Relaxed structures: P-43m Cu3NbSe4(110) on Fd-3m Co3O4(110)

1 cell of Cu3NbSe4(110) on 1 of Co3O4(110), with [001] along [1-10]; the film is strained by +0.9% and +0.9% in the plane and −0.6% along its normal. The learned potential PET-MAD placed the film on the substrate, for up to three pairs of terminations. DFT then relaxed up to 6 Å on each side of the interface, with the rest of the substrate held and the rest of the film rigid, and the same atoms of each slab alone.

The strained slab of P-43m Cu3NbSe4(110) alone (18 Cu, 6 Nb and 24 Se atoms), relaxed in r2SCAN+rVV10:
48
Lattice="5.6737 0 0 0 8.0238 0 0 0 38.4" pbc="T T F"
Se 5.23 5.171 7.329
Cu 3.935 7.031 7.759
Se 2.315 3.014 9.282
Cu 0.911 5.006 9.343
Nb 3.749 4.953 9.298
Se 2.314 7.018 9.415
Se 5.157 0.947 11.275
Cu 3.706 2.945 11.263
Se 5.152 4.923 11.316
Cu 3.79 6.929 11.326
Nb 3.739 0.946 13.269
Cu 0.898 0.95 13.269
Se 2.32 2.938 13.267
Se 2.312 6.982 13.271
Cu 3.747 2.953 15.247
Se 5.158 4.957 15.227
Cu 3.751 6.962 15.244
Se 5.157 0.947 15.265
Se 2.312 2.97 17.224
Cu 0.898 4.962 17.223
Nb 3.739 4.958 17.222
Se 2.32 6.95 17.22
Se 5.158 0.945 19.18
Cu 3.751 2.95 19.197
Se 5.157 4.959 19.218
Cu 3.747 6.965 19.2
Nb 3.739 0.946 21.176
Cu 0.898 0.95 21.176
Se 2.32 2.938 21.173
Se 2.312 6.982 21.177
Se 5.158 4.957 23.134
Se 5.157 0.947 23.171
Cu 3.747 2.953 23.154
Cu 3.751 6.962 23.15
Se 2.312 2.97 25.131
Cu 0.898 4.962 25.13
Nb 3.739 4.958 25.129
Se 2.32 6.95 25.127
Se 5.133 0.903 27.101
Cu 3.791 2.925 27.07
Se 5.157 4.959 27.123
Cu 3.694 6.948 27.133
Se 2.304 2.997 28.98
Nb 3.735 0.934 29.113
Cu 0.905 0.976 29.055
Se 2.31 7.018 29.117
Cu 3.973 3.051 30.594
Se 5.233 1.181 31.071
